Relaxed point defects in LaNb3O9 (C2/m)

Each is one defect in a periodic cell, named by the atoms that it adds and removes. Nearby atoms may have rearranged, and its site needn't be the most stable one. Unless it was free, the lattice is the bulk crystal's, which may come from another functional.

One interstitial N atom (La6NNb18O54, atomic moments summing to 0.7 μB), loosely relaxed in r2SCAN:
79
Lattice="-5.5969 0 7.9784 -8.3478 8.3061 0.0385 -8.3478 -8.3061 0.0385" pbc="T T T"
La -5.571 -2.792 0.025
O -2.9 -2.755 0.042
La -5.519 2.809 0.033
O -3.087 2.964 0.028
O -5.65 -5.435 0.08
O -8.149 -2.926 0.069
La -11.2 -2.802 0.068
La -13.904 0.02 0.068
O -16.568 0.091 0.094
La -11.156 2.803 0.054
O -9.81 -6.944 1.624
O -15.188 -1.344 1.731
O -6.87 1.428 1.737
O -12.531 -1.384 1.839
O -9.814 -1.376 1.79
O -4.229 -1.39 1.834
O -6.912 -1.343 1.836
O -12.564 1.362 1.78
O -12.476 4.117 1.822
O -6.908 4.088 1.793
O -9.798 -4.038 1.87
O -4.162 1.386 1.852
O -9.842 7.025 1.86
Nb -8.344 -2.625 1.991
Nb -16.686 -0.054 2.045
O -9.874 1.465 1.968
Nb -8.339 2.659 1.953
O -9.739 4.147 2.032
Nb -10.977 -5.518 2.07
O -12.526 -4.143 2.093
O -6.857 -4.012 2.13
O -15.275 1.332 2.139
Nb -14.048 2.811 2.135
Nb -11.049 5.48 2.113
Nb -13.989 -2.826 2.181
Nb -11.172 0.011 2.211
Nb -5.528 0.018 2.194
O -8.218 2.679 3.944
O -10.937 -5.669 4.008
O -8.453 -2.656 3.977
O -11.295 5.634 4.024
O -14.109 -2.667 4.08
O -16.349 -0.687 4.057
O -11.185 0 4.079
O -5.642 0.041 4.07
N -17.264 0.344 4.067
O -13.704 2.765 4.065
Nb -8.412 -2.726 5.837
Nb -8.441 2.756 5.787
Nb -11.207 -5.562 5.871
Nb -13.957 2.882 5.926
Nb -11.252 5.609 5.917
O -12.435 -4.058 5.979
Nb -14.018 -2.873 5.999
Nb -11.373 0.002 6.037
Nb -5.677 0.053 6.025
O -15.362 1.408 6.003
O -9.755 4.181 5.957
O -12.464 -6.987 6.105
Nb -16.609 0.006 6.079
O -15.438 4.107 6.073
O -12.567 -1.426 6.213
O -9.83 -1.411 6.199
O -7.079 -1.32 6.212
O -9.773 1.395 6.172
O -15.378 -4.177 6.252
O -9.764 -4.147 6.268
O -18.181 -1.342 6.255
O -7.087 1.347 6.281
O -12.538 1.473 6.315
O -12.493 4.108 6.28
O -12.551 6.959 6.252
O -15.385 -1.515 6.424
O -18.108 1.48 6.448
O -19.24 -2.93 8.032
O -16.822 0.041 8.022
O -10.969 0.003 7.99
La -8.465 -0.033 7.984
O -14.187 2.77 8.008

One interstitial N atom (La6NNb18O54, charge +2, atomic moments summing to 0.8 μB), loosely relaxed in r2SCAN:
79
Lattice="-5.5969 0 7.9784 -8.3478 8.3061 0.0385 -8.3478 -8.3061 0.0385" pbc="T T T"
La -5.552 -2.75 0.051
La -11.13 -2.67 0.068
O -8.477 -2.663 0.053
O -13.841 -2.644 0.069
La -13.925 -0.121 0.064
O -11.119 -0.065 0.075
La -2.767 -0.058 0.09
O -16.568 -0.033 0.085
La -11.186 2.676 0.057
La -5.476 2.725 0.091
O -9.712 4.091 1.575
O -12.594 1.349 1.692
O -6.942 4.098 1.724
O -9.78 -6.993 1.833
O -12.516 -4.194 1.756
O -9.819 -4.076 1.807
O -6.854 -4.022 1.812
O -6.907 -1.365 1.799
O -12.437 4.09 1.81
O -9.801 6.951 1.824
O -12.512 -1.425 1.863
O -4.175 1.375 1.931
Nb -8.331 -2.655 2.003
O -4.179 -1.422 2.012
O -15.205 -1.319 2.049
O -15.299 1.351 1.977
O -9.856 1.487 2.034
O -6.878 1.479 2.01
Nb -14.064 2.749 2.024
Nb -10.974 -5.54 2.146
Nb -13.949 -2.845 2.148
Nb -16.698 -0.107 2.138
Nb -11.037 5.412 2.079
O -9.817 -1.399 2.174
Nb -11.135 0.027 2.187
Nb -5.516 -0.015 2.237
Nb -8.318 2.735 2.235
O -11.052 -5.497 4.042
O -8.202 -2.963 3.976
O -16.882 0.025 4.04
O -11.577 0.198 4.041
O -13.821 2.892 3.988
O -10.961 5.339 3.999
O -13.907 -2.916 4.056
O -5.665 -0.041 4.081
O -8.416 2.97 4.057
Nb -8.386 -2.83 5.825
O -9.761 -1.356 5.807
Nb -13.984 2.96 5.817
Nb -11.331 -5.575 5.94
Nb -11.095 -0.016 5.881
Nb -16.68 0.081 5.92
Nb -11.106 5.498 5.904
Nb -13.932 -2.674 5.977
Nb -5.619 -0.164 6.031
O -9.99 1.542 5.996
O -15.495 1.574 5.997
Nb -8.226 2.768 6.025
O -12.538 6.829 6.046
O -12.503 -7.034 6.117
O -15.429 -1.431 6.057
O -7.134 1.227 6.136
O -9.7 -4.199 6.211
O -12.506 -4.104 6.223
O -12.467 -1.475 6.228
O -18.154 -1.362 6.217
O -7.085 -1.389 6.221
O -12.392 3.94 6.247
O -15.352 -4.136 6.283
O -12.845 1.215 6.417
O -18.174 1.342 6.383
O -15.294 4.178 6.412
O -9.697 4.209 6.391
N -13.514 0.982 7.632
O -10.868 -0.033 7.945
O -11.092 -5.447 7.987
O -8.706 -2.54 7.963
O -13.907 2.276 7.957
O -8.57 2.538 7.982

One interstitial B atom (BLa6Nb18O54, charge +3), loosely relaxed in r2SCAN:
79
Lattice="-5.5969 0 7.9784 -8.3478 8.3061 0.0385 -8.3478 -8.3061 0.0385" pbc="T T T"
O -8.363 -8.235 0.052
O -13.66 -2.755 0.115
O -8.178 -2.635 0.091
O -2.917 -2.543 0.072
O -5.407 -0.183 0.134
O -11.298 0.041 0.15
O -13.897 2.58 0.086
O -8.606 2.768 0.133
O -3.012 2.79 0.106
O -12.534 4.166 1.594
O -9.572 -4.265 1.78
O -15.355 -1.489 1.839
O -7.007 1.349 1.771
O -6.807 4.032 1.811
O -9.887 -7.108 1.916
O -10.078 -1.699 1.939
B -8.004 0.357 1.918
O -12.37 -3.995 2.004
O -6.706 -3.885 1.989
Nb -8.32 -2.838 2.005
Nb -16.592 -0.09 2.027
O -9.252 0.892 2.015
O -15.123 1.253 2.014
O -4.254 1.458 1.995
O -12.251 1.609 1.994
Nb -8.34 2.996 1.987
O -9.835 6.923 1.979
Nb -10.922 -5.569 2.088
O -4.385 -1.564 2.109
O -12.748 -1.153 2.078
O -7.479 -0.89 2.052
Nb -11.106 -0.1 2.108
Nb -5.403 0.006 2.133
Nb -13.864 2.755 2.113
O -9.995 3.92 2.071
Nb -11.099 5.531 2.125
Nb -13.829 -2.775 2.196
O -11.06 -5.423 4.027
O -8.385 -2.77 3.988
O -16.713 -0.008 4.012
O -5.763 -0.001 4.025
O -11.104 0.186 4.048
O -8.307 2.739 3.979
O -14.082 -2.858 4.094
O -13.851 2.811 4.083
O -11.292 5.445 4.068
Nb -8.309 -2.775 5.841
Nb -16.733 -0.014 5.844
Nb -8.328 2.778 5.83
Nb -11.257 -5.509 5.885
Nb -11.205 0.01 5.887
Nb -5.614 0.021 5.899
Nb -13.97 2.714 5.945
Nb -11.3 5.511 5.94
O -12.487 -6.993 6.032
Nb -13.975 -2.722 5.988
O -12.521 -1.404 6.046
O -9.79 -1.379 6.134
O -12.497 -4.085 6.216
O -18.136 -1.384 6.234
O -7.047 -1.339 6.154
O -7.076 1.33 6.201
O -18.114 1.378 6.247
O -15.388 1.396 6.16
O -15.418 4.084 6.203
O -9.801 4.115 6.17
O -12.511 6.99 6.244
O -9.768 -4.152 6.347
O -15.405 -4.116 6.327
O -15.43 -1.446 6.264
O -9.759 1.378 6.303
O -12.486 1.459 6.362
O -12.541 4.099 6.37
La -16.768 -2.803 7.939
La -11.105 -2.76 7.921
La -8.279 -0.048 7.893
La -11.086 2.79 7.942
La -19.521 0.016 7.97
La -16.778 2.739 7.951

One interstitial B atom (BLa6Nb18O54, charge +1), loosely relaxed in r2SCAN:
79
Lattice="-5.5969 0 7.9784 -8.3478 8.3061 0.0385 -8.3478 -8.3061 0.0385" pbc="T T T"
O -2.958 -2.816 0.049
O -11.259 -0.035 0.064
O -16.592 0.067 0.099
O -8.33 2.843 0.06
O -11.469 -5.2 0.181
O -13.575 -3.051 0.188
O -9.846 -7.042 1.723
O -6.875 -4.148 1.776
O -15.438 -1.501 1.825
O -6.798 -1.503 1.83
O -4.099 -1.282 1.805
O -6.951 1.268 1.785
O -12.457 1.487 1.817
O -9.773 6.99 1.829
O -9.642 -4.244 1.942
Nb -8.336 -2.825 1.933
O -9.913 -1.542 1.916
O -12.758 -1.172 1.903
O -9.823 1.395 1.85
O -4.283 1.551 1.87
O -12.529 4.204 1.915
O -15.142 1.251 1.985
Nb -8.341 2.554 1.992
O -6.686 3.885 1.957
O -9.725 4.089 1.976
Nb -11.018 -5.641 2.082
Nb -14.13 -2.783 2.069
Nb -11.156 -0.096 2.146
Nb -16.648 0.052 2.081
Nb -10.936 5.517 2.052
Nb -5.562 -0.081 2.18
Nb -13.878 2.81 2.188
O -12.134 -3.709 2.49
B -11.565 -3.149 3.527
O -8.223 -2.667 3.931
O -11.058 -5.693 4.011
O -14.049 -2.703 4.041
O -16.782 0.023 4.022
O -11.082 0.148 4.048
O -8.246 2.679 3.973
O -11.276 5.672 3.995
O -5.586 -0.022 4.072
O -13.936 2.785 4.083
Nb -8.389 -2.745 5.756
Nb -8.367 2.771 5.81
Nb -11.204 5.579 5.834
Nb -11.259 -5.499 5.897
Nb -14.003 -2.767 5.912
Nb -11.3 0.001 5.947
Nb -16.669 0.061 5.934
Nb -5.629 0.007 6.024
Nb -13.964 2.881 6.003
O -9.752 4.171 5.981
O -12.474 -6.984 6.124
O -9.727 -4.177 6.159
O -15.385 -4.121 6.236
O -12.536 -4.107 6.197
O -15.439 -1.447 6.152
O -12.509 -1.445 6.19
O -9.773 -1.405 6.175
O -7.068 -1.341 6.223
O -15.394 1.459 6.222
O -12.515 1.452 6.197
O -15.409 4.135 6.194
O -12.464 4.111 6.19
O -18.138 -1.399 6.299
O -7.063 1.347 6.299
O -18.12 1.376 6.259
O -9.726 1.409 6.25
O -12.481 6.951 6.324
La -16.702 -2.753 7.937
La -8.445 -0.105 7.919
La -11.181 2.703 7.944
La -11.13 -2.789 7.999
O -14 -2.699 8.006
O -10.961 0.025 7.971
La -19.466 0.11 8.003
O -19.348 2.789 8.01
La -16.761 2.778 8.014

One interstitial Co atom (CoLa6Nb18O54, charge +3), loosely relaxed in r2SCAN:
79
Lattice="-5.5969 0 7.9784 -8.3478 8.3061 0.0385 -8.3478 -8.3061 0.0385" pbc="T T T"
O -8.357 -2.741 0.046
O -2.961 -2.562 0.028
La -2.781 -0.015 0.037
O -2.903 2.69 0.018
O -8.336 2.846 0.038
La -11.133 -2.714 0.068
O -11.463 -0.16 0.061
La -5.527 2.87 0.051
O -9.586 1.251 1.462
O -7.066 1.281 1.454
O -12.576 4.205 1.723
O -6.898 -4.15 1.796
O -12.492 -4.102 1.792
O -9.788 -4.13 1.821
O -4.309 1.48 1.81
O -9.867 -7.067 1.945
O -9.815 -1.452 1.926
O -15.287 -1.445 1.869
O -6.889 -1.45 1.904
O -15.12 1.201 1.898
O -12.296 1.559 1.936
O -9.857 3.981 1.907
Nb -8.33 -2.706 2.047
O -6.84 3.99 1.966
O -9.744 6.895 1.951
Nb -11.011 -5.516 2.135
O -12.549 -1.322 2.065
O -4.152 -1.318 2.104
Nb -16.678 -0.056 2.081
Nb -11.107 0.047 2.119
Nb -14.004 2.754 2.056
Nb -11.117 5.537 2.114
Nb -13.898 -2.743 2.235
Nb -5.564 0.038 2.157
Nb -8.341 2.852 2.194
O -11.168 -5.461 4.03
O -8.354 -2.959 3.97
O -16.483 0.118 4.021
O -11.135 0.228 4.033
O -5.761 0.228 4.015
O -13.923 2.621 4.023
O -8.436 2.556 4.027
O -11.154 5.344 4.012
O -13.941 -2.86 4.094
Nb -8.424 -2.75 5.832
Nb -11.295 -5.534 5.932
O -9.749 -1.339 5.937
Nb -16.728 0.038 5.879
Nb -11.189 0.059 5.929
Nb -13.971 2.87 5.865
Nb -11.188 5.548 5.892
Nb -13.953 -2.682 6.036
O -18.143 -1.316 5.99
Nb -5.65 -0.052 5.952
Nb -8.282 2.789 5.991
O -12.416 -7.084 6.094
O -6.994 -1.451 6.111
O -12.481 -1.441 6.125
O -17.931 1.517 6.098
O -15.465 3.989 6.138
O -12.448 3.996 6.124
O -12.545 6.898 6.113
O -15.368 -4.15 6.18
O -15.42 -1.46 6.219
O -7.167 1.212 6.179
O -9.727 4.188 6.24
O -12.505 -4.137 6.278
O -9.809 -4.105 6.33
O -9.932 1.483 6.255
O -15.197 1.265 6.578
O -12.679 1.272 6.582
O -13.942 -8.271 8.009
O -19.315 -2.662 8.014
La -11.172 -2.711 7.997
O -10.865 -0.283 7.998
La -19.57 -0.078 8.006
Co -13.93 1.051 8.011
O -19.334 2.521 8.025
La -16.775 2.791 7.996

One interstitial Co atom (CoLa6Nb18O54, charge +1, atomic moments summing to 2 μB), loosely relaxed in r2SCAN:
79
Lattice="-5.5969 0 7.9784 -8.3478 8.3061 0.0385 -8.3478 -8.3061 0.0385" pbc="T T T"
La -5.492 -2.843 0.044
O -0.087 0.024 0.029
O -10.963 -5.594 0.097
O -8.6 -2.869 0.064
O -2.973 -2.798 0.054
O -13.759 -2.427 0.111
O -11.404 -0.186 0.11
O -5.433 0.082 0.053
O -8.17 2.738 0.081
La -11.2 2.818 0.052
O -12.652 -4.235 1.602
O -6.905 -4.129 1.81
O -6.856 -1.49 1.76
O -4.151 -1.382 1.813
O -15.253 1.447 1.761
O -9.898 1.544 1.768
O -9.733 4.163 1.806
O -12.589 1.314 1.899
O -4.093 1.327 1.86
Nb -11.091 -5.61 2.031
Nb -8.349 -2.863 1.971
O -15.089 -1.155 2.047
O -9.498 -1.18 1.996
Nb -16.624 0.111 2.046
O -6.831 1.476 2.018
Nb -8.355 2.677 2.039
O -12.502 4.14 1.97
O -6.993 4.196 1.975
O -9.811 7.079 1.951
O -10.076 -3.8 2.142
Nb -14.043 -2.768 2.071
Nb -10.997 -0.088 2.107
Nb -5.618 -0.107 2.106
Nb -10.961 5.554 2.112
O -9.645 -6.798 2.223
O -12.215 -1.653 2.162
Nb -13.865 2.76 2.222
Co -11.788 -3.349 3.277
O -11.449 -5.24 4.044
O -8.227 -2.788 3.98
O -5.57 -0.098 4.022
O -16.559 0.069 4.036
O -8.568 2.757 3.994
O -11.162 5.457 4.044
O -13.658 -2.897 4.079
O -11.126 0.077 4.057
O -14.025 2.753 4.114
Nb -8.324 -2.81 5.821
Nb -11.3 -5.512 5.921
Nb -16.733 -0.018 5.863
Nb -11.242 -0.044 5.923
Nb -5.638 -0.033 5.923
Nb -8.37 2.746 5.852
Nb -11.272 5.504 5.92
O -15.502 -4.03 6.014
Nb -13.997 -2.773 5.959
O -7.061 1.334 6.038
Nb -14.009 2.694 6.045
O -9.795 -4.101 6.078
O -18.049 -1.435 6.063
O -15.303 -1.355 6.15
O -12.509 1.418 6.127
O -12.508 -6.983 6.205
O -9.721 -1.353 6.214
O -7.048 -1.343 6.201
O -18.133 1.39 6.182
O -12.508 4.107 6.238
O -12.479 6.997 6.168
O -12.453 -1.485 6.267
O -9.776 1.415 6.299
O -15.395 4.098 6.302
O -12.546 -4.111 6.376
O -15.431 1.44 6.378
O -9.819 4.128 6.431
La -8.405 -0.071 7.944
La -16.765 -2.748 7.966
La -19.51 0.071 8
La -11.225 2.633 7.996
O -19.247 2.838 8.029

One interstitial Co atom (CoLa6Nb18O54, charge +2, atomic moments summing to 2.9 μB), loosely relaxed in r2SCAN:
79
Lattice="-5.5969 0 7.9784 -8.3478 8.3061 0.0385 -8.3478 -8.3061 0.0385" pbc="T T T"
La -5.587 -2.702 0.039
O -2.767 -2.712 0.023
La -5.563 2.782 0.04
O -11.227 -5.372 0.069
La -11.246 -2.838 0.055
O -11.392 0.134 0.058
O -9.7 -1.329 1.576
O -9.625 1.262 1.612
O -4.112 1.364 1.68
O -12.599 4.196 1.738
O -4.14 -1.357 1.771
O -15.148 -1.315 1.785
O -9.725 -6.955 1.932
O -12.581 -4.161 1.917
O -6.922 -4.111 1.866
O -9.848 -4.006 1.879
O -15.169 1.301 1.855
O -6.8 1.483 1.882
O -9.892 3.96 1.903
O -6.957 4.151 1.94
O -12.431 -1.394 1.988
O -6.867 -1.415 1.998
Nb -16.646 -0.071 2.024
Nb -8.358 2.744 2.03
O -9.755 6.945 2.001
Nb -11.03 -5.574 2.095
Nb -8.377 -2.749 2.053
Nb -11.079 5.51 2.096
Nb -13.972 -2.817 2.233
Nb -5.589 0.006 2.158
O -12.36 1.493 2.151
Nb -14.012 2.783 2.179
Nb -11.161 0.019 2.277
O -11.191 -5.494 4.008
O -8.475 -2.764 3.983
O -16.407 -0.079 3.987
O -5.434 0.093 4.03
O -8.43 2.639 3.974
O -11.215 5.525 4.002
O -14.033 -2.654 4.103
O -10.735 -0.02 4.082
O -14.038 2.752 4.073
Nb -16.787 0.006 5.796
Nb -11.281 -5.516 5.911
Nb -8.393 -2.763 5.882
Nb -5.636 0.001 5.945
O -17.962 1.484 5.944
Nb -8.398 2.737 5.863
Nb -11.299 5.509 5.91
Nb -14.028 -2.785 6.047
O -12.48 -1.433 6.008
O -7.001 -1.377 6.035
Nb -11.272 0.001 5.981
Nb -14.024 2.772 6.01
O -18.053 -1.391 6.113
O -12.425 1.493 6.058
O -12.571 4.142 6.124
O -9.822 4.116 6.124
O -12.436 -7.007 6.201
O -12.533 -4.122 6.165
O -15.467 -4.041 6.164
O -7.024 1.359 6.168
O -15.521 3.978 6.176
O -12.454 7.011 6.216
O -9.843 -4.098 6.319
O -9.721 -1.38 6.266
O -15.227 1.258 6.438
O -9.718 1.38 6.36
O -15.319 -1.337 6.497
O -19.291 -2.763 8.02
O -13.71 -2.74 8.009
O -11.145 -0.077 7.978
La -8.379 -0.055 7.985
La -19.517 -0.025 8.017
Co -14.916 -0.02 8.017
O -5.661 -0.03 7.974
O -19.252 2.508 8.029
La -16.82 2.766 8.025
O -13.764 2.807 8.005

One interstitial Co atom (CoLa6Nb18O54, charge +4, atomic moments summing to 1 μB), loosely relaxed in r2SCAN:
79
Lattice="-5.5969 0 7.9784 -8.3478 8.3061 0.0385 -8.3478 -8.3061 0.0385" pbc="T T T"
O -8.347 -2.76 0.045
O -2.968 -2.566 0.033
La -2.767 -0.022 0.038
O -2.91 2.687 0.016
O -8.336 2.863 0.038
La -5.499 2.881 0.046
La -11.126 -2.725 0.067
O -11.473 -0.179 0.059
O -9.573 1.255 1.409
O -7.09 1.273 1.402
O -12.573 4.21 1.737
O -6.893 -4.152 1.816
O -12.499 -4.099 1.793
O -9.799 -4.119 1.824
O -4.334 1.492 1.814
O -9.877 -7.071 1.941
O -15.288 -1.444 1.868
O -9.801 -1.433 1.917
O -6.888 -1.446 1.893
O -15.113 1.199 1.894
O -12.272 1.57 1.93
O -9.848 3.98 1.91
Nb -8.331 -2.706 2.043
O -6.848 3.985 1.968
O -9.735 6.891 1.955
Nb -11.015 -5.514 2.14
O -12.554 -1.32 2.086
O -4.133 -1.307 2.129
Nb -16.68 -0.047 2.087
Nb -11.138 0.02 2.121
Nb -14.002 2.752 2.05
Nb -11.11 5.537 2.117
Nb -13.912 -2.746 2.239
Nb -5.541 0.009 2.162
Nb -8.347 2.869 2.217
O -11.157 -5.469 4.03
O -8.349 -2.951 3.969
O -16.471 0.134 4.027
O -11.134 0.233 4.033
O -5.78 0.229 4.01
O -8.442 2.53 4.028
O -13.912 2.58 4.023
O -11.156 5.332 4.011
O -13.95 -2.859 4.093
Nb -8.41 -2.756 5.826
Nb -13.959 2.885 5.842
Nb -11.293 -5.536 5.926
O -9.74 -1.333 5.925
Nb -16.749 0.013 5.878
Nb -11.16 0.024 5.926
Nb -11.195 5.552 5.887
Nb -13.958 -2.687 6.035
O -18.152 -1.313 5.959
Nb -5.656 -0.043 5.951
Nb -8.29 2.788 5.997
O -12.409 -7.086 6.093
O -6.992 -1.453 6.117
O -12.491 -1.428 6.129
O -17.908 1.526 6.109
O -15.453 3.985 6.132
O -12.455 3.997 6.124
O -12.548 6.899 6.109
O -15.379 -4.144 6.174
O -15.413 -1.449 6.231
O -7.179 1.209 6.18
O -9.958 1.498 6.248
O -9.733 4.191 6.236
O -12.495 -4.13 6.26
O -9.802 -4.101 6.321
O -15.176 1.261 6.636
O -12.691 1.272 6.635
O -13.941 -8.266 8.008
O -19.307 -2.651 8.01
La -11.183 -2.727 7.995
O -10.853 -0.292 8
La -19.588 -0.075 8.004
Co -13.931 1.069 8.012
O -19.333 2.538 8.027
La -16.801 2.808 7.999

One interstitial Fe atom (FeLa6Nb18O54, charge +2, atomic moments summing to 3.9 μB), loosely relaxed in r2SCAN:
79
Lattice="-5.5969 0 7.9784 -8.3478 8.3061 0.0385 -8.3478 -8.3061 0.0385" pbc="T T T"
La -5.591 -2.726 0.04
O -2.966 -2.596 0.028
O -5.32 -0.293 0.028
La -2.824 0.009 0.031
O -2.891 2.767 0.022
O -8.298 2.915 0.049
La -11.154 -2.706 0.073
O -8.3 -2.684 0.054
O -11.446 -0.121 0.08
La -5.51 2.895 0.052
O -7.012 1.304 1.536
O -9.646 1.296 1.564
O -12.494 -4.117 1.841
O -9.766 -4.115 1.822
O -6.908 -4.135 1.813
O -15.25 -1.407 1.85
O -4.253 1.449 1.766
O -12.579 4.195 1.773
O -9.858 -7.058 1.925
O -9.806 -1.445 1.91
O -15.159 1.246 1.91
O -12.394 1.505 1.935
O -9.874 4.001 1.915
O -9.733 6.886 1.915
O -6.861 -1.456 1.962
O -12.514 -1.365 2.039
O -6.827 4.022 1.983
Nb -10.998 -5.506 2.126
Nb -8.327 -2.699 2.077
O -4.139 -1.317 2.07
Nb -16.693 -0.071 2.055
Nb -11.079 0.08 2.11
Nb -8.342 2.894 2.135
Nb -11.15 5.559 2.141
Nb -13.881 -2.724 2.249
Nb -5.589 0.08 2.157
Nb -14.025 2.762 2.152
O -11.158 -5.474 4.029
O -8.36 -2.938 3.99
O -16.538 0.086 4.006
O -11.101 0.224 4.024
O -5.699 0.239 4.023
O -8.397 2.593 4.007
O -11.101 5.41 4.03
O -13.977 -2.806 4.107
O -13.952 2.68 4.08
Nb -11.313 -5.511 5.944
Nb -8.408 -2.749 5.866
Nb -16.754 0.052 5.861
Nb -11.174 0.061 5.91
Nb -11.226 5.577 5.923
O -9.71 -1.326 5.977
Nb -5.672 -0.004 5.963
Nb -8.307 2.825 5.951
Nb -13.977 2.87 5.986
O -12.44 -7.05 6.121
Nb -13.964 -2.662 6.053
O -18.114 -1.357 6.077
O -12.452 -1.441 6.089
O -6.974 -1.437 6.117
O -18.014 1.473 6.127
O -12.446 4.035 6.096
O -12.526 6.945 6.141
O -15.378 -4.11 6.2
O -7.146 1.251 6.197
O -15.486 4.003 6.181
O -9.743 4.164 6.204
O -12.532 -4.119 6.255
O -9.821 -4.102 6.304
O -15.406 -1.412 6.263
O -9.85 1.439 6.307
O -15.3 1.287 6.497
O -12.581 1.311 6.46
Fe -13.936 0.862 7.939
O -13.931 -8.263 8.011
O -19.32 -2.727 8.022
La -19.545 -0.002 8.033
O -19.351 2.583 8.032
La -16.827 2.813 8.02

One interstitial Fe atom (FeLa6Nb18O54, charge +4, atomic moments summing to 3.8 μB), loosely relaxed in r2SCAN:
79
Lattice="-5.5969 0 7.9784 -8.3478 8.3061 0.0385 -8.3478 -8.3061 0.0385" pbc="T T T"
O -3.02 -2.724 0.018
O -13.734 -2.894 0.069
La -11.074 -2.812 0.054
O -8.624 2.554 0.052
La -5.46 2.847 0.072
O -9.841 -7.061 1.731
O -12.503 -1.323 1.687
O -12.379 1.394 1.673
O -4.179 1.383 1.709
O -6.894 1.456 1.658
O -6.908 -4.092 1.795
O -9.52 1.136 1.803
O -9.719 6.856 1.806
O -12.47 -4.16 1.942
O -9.715 -4.166 1.862
O -15.204 -1.364 1.945
O -6.904 -1.395 1.861
O -9.853 3.978 1.927
O -6.916 4.108 1.865
O -12.531 4.15 1.882
Nb -8.365 -2.657 2.046
O -4.151 -1.357 2.009
Nb -16.705 -0.051 1.983
O -15.158 1.258 1.979
Nb -10.975 -5.532 2.145
O -9.902 -1.529 2.122
Nb -5.618 0.099 2.142
Nb -14.057 2.812 2.072
Nb -13.911 -2.763 2.168
Nb -8.33 2.878 2.203
Nb -11.14 5.584 2.179
Nb -11.188 -0.001 2.27
O -11.019 -5.648 4.036
O -8.204 -2.897 3.964
O -13.761 -2.756 4.032
O -5.689 0.149 4.023
O -16.863 0.153 3.968
O -8.376 2.578 4.028
O -13.847 2.68 4.025
O -11.292 0.226 4.088
O -11.016 5.558 4.07
Nb -8.442 -2.733 5.804
Nb -16.803 -0.005 5.784
Nb -11.323 -5.518 5.919
O -15.498 -1.526 5.948
Nb -5.627 -0.108 5.929
Nb -13.948 2.897 5.86
Nb -13.996 -2.697 5.956
O -9.743 -1.354 5.959
Nb -11.285 0.094 6.045
Nb -8.249 2.731 5.987
Nb -11.17 5.508 5.966
O -12.451 -7.028 6.115
O -15.313 -4.176 6.122
O -9.72 4.171 6.099
O -12.466 6.95 6.148
O -12.509 -4.098 6.197
O -9.794 -4.143 6.192
O -6.98 -1.452 6.203
O -12.507 -1.418 6.17
O -15.141 1.164 6.246
O -15.455 3.979 6.163
O -12.526 4.104 6.241
O -7.074 1.23 6.273
O -9.798 1.396 6.321
O -18.114 -1.313 6.402
O -17.994 1.395 6.394
O -12.543 1.455 6.44
O -16.861 -5.387 8.017
La -11.211 -2.723 7.991
O -14.059 -2.622 8.001
O -10.942 -0.26 7.999
O -16.277 -0.106 8.018
La -8.423 -0.085 7.985
O -22.133 0.007 8.04
La -19.593 0.041 8.02
Fe -14.747 0.821 8.012
O -19.421 2.754 8.036
La -16.887 3.02 8.019

One interstitial Fe atom (FeLa6Nb18O54, atomic moments summing to 2 μB), loosely relaxed in r2SCAN:
79
Lattice="-5.5969 0 7.9784 -8.3478 8.3061 0.0385 -8.3478 -8.3061 0.0385" pbc="T T T"
O -11.267 -5.37 0.093
O -13.729 -2.85 0.116
O -8.433 -2.894 0.074
O -3.015 -2.454 0.081
O -5.28 -0.252 0.075
O -11.392 0.116 0.105
O -13.71 2.535 0.088
O -8.323 2.731 0.079
O -8.373 8.252 0.068
Fe -8.335 0.136 1.692
O -12.415 4.031 1.716
O -6.764 -3.98 1.829
O -9.606 -1.229 1.842
O -7.075 -1.236 1.847
O -4.08 1.247 1.797
O -6.88 1.378 1.767
O -9.767 4.124 1.781
O -9.771 -6.87 1.858
O -12.311 -1.607 1.919
O -15.121 -1.209 1.883
O -9.783 1.367 1.857
O -12.708 -4.344 2.002
O -9.948 -3.935 2.009
Nb -8.335 -2.874 1.985
O -15.319 1.497 1.959
O -6.987 4.179 1.959
O -9.876 7.066 1.98
Nb -14 -2.745 2.139
Nb -16.666 0.135 2.086
O -12.633 1.255 2.094
Nb -8.333 2.802 2.052
Nb -10.997 5.551 2.066
Nb -11.123 -5.485 2.15
O -4.39 -1.628 2.168
Nb -11.229 -0.052 2.211
Nb -5.432 -0.064 2.205
Nb -13.888 2.812 2.222
O -8.29 -2.945 3.981
O -16.652 -0.141 4.028
O -8.447 2.653 3.991
O -11.138 5.425 4.015
O -11.135 -5.527 4.069
O -13.882 -2.648 4.074
O -11.134 0.031 4.1
O -5.63 0.183 4.062
O -13.901 2.892 4.112
Nb -8.361 -2.78 5.828
Nb -16.687 -0.019 5.899
Nb -8.338 2.754 5.881
Nb -11.216 5.522 5.879
Nb -11.236 -5.549 5.97
Nb -13.951 -2.765 5.96
O -9.781 -1.426 6.008
Nb -11.233 -0.003 6.02
Nb -5.611 -0.03 5.991
O -15.396 -4.118 6.079
O -7.037 -1.374 6.094
O -18.103 1.369 6.101
Nb -13.972 2.791 6.059
O -12.524 -6.959 6.217
O -12.482 -4.081 6.248
O -7.08 1.325 6.235
O -15.372 1.394 6.178
O -9.778 4.146 6.168
O -12.473 6.984 6.178
O -15.411 -1.451 6.33
O -18.123 -1.402 6.287
O -12.55 -1.401 6.291
O -12.486 1.444 6.279
O -12.515 4.134 6.25
O -9.764 -4.15 6.368
O -9.785 1.398 6.358
O -15.441 4.085 6.368
La -16.739 -2.803 7.947
La -8.314 0.005 7.943
La -11.101 -2.741 7.971
La -19.513 0.04 7.987
La -16.757 2.661 7.987
La -11.136 2.856 7.986
